Relaxed surfaces of Cu2CdGeS4 (Pmn21)

Miller indices refer to the conventional cell with roughly a = 7.7 Å, b = 6.6 Å, c = 6.3 Å. A slab's termination, or an adsorbate's site, needn't be the most stable one. Unless it was free, the lattice is the bulk crystal's, which may come from another functional.

A (010) slab (6 Cd, 12 Cu, 6 Ge and 24 S atoms), relaxed in r2SCAN+rVV10 with the first 16 atoms held:
48
Lattice="6.2706 0 0 0 7.6655 0 0 0 31.8742" pbc="T T F"
S 0.894 1.769 13.692
S 0.894 5.897 13.692
Cu 3.165 1.923 13.807
Cu 3.165 5.742 13.807
S 4.091 0 14.603
Ge 0.059 0 14.782
Cd 0.041 3.833 14.912
S 3.777 3.833 14.925
S 0.642 0 16.949
Cd 3.176 0 16.963
Ge 3.194 3.833 17.092
S 0.956 3.833 17.271
Cu 0.029 1.91 18.067
Cu 0.029 5.756 18.067
S 4.029 2.064 18.182
S 4.029 5.602 18.182
S 0.864 1.778 7.135
S 0.864 5.888 7.135
Cu 2.951 1.88 7.852
Cu 2.951 5.785 7.852
S 4.102 0 7.956
Ge 0.09 0 8.217
Cd 0.125 3.833 8.405
S 3.829 3.833 8.479
S 0.628 0 10.415
Cd 3.171 0 10.37
Ge 3.196 3.833 10.644
S 0.961 3.833 10.802
Cu 0.033 1.893 11.557
Cu 0.033 5.772 11.557
S 4.029 2.037 11.679
S 4.029 5.629 11.679
S 0.894 1.796 20.195
S 0.894 5.869 20.195
Cu 3.168 1.939 20.318
Cu 3.168 5.726 20.318
S 4.096 0 21.072
Ge 0.06 0 21.23
Cd 0.036 3.833 21.504
S 3.763 3.833 21.459
S 0.694 0 23.395
Cd 3.26 0 23.469
Ge 3.225 3.833 23.657
S 0.966 3.833 23.918
Cu 6.087 1.953 24.022
Cu 6.087 5.713 24.022
S 3.999 2.055 24.739
S 3.999 5.611 24.739
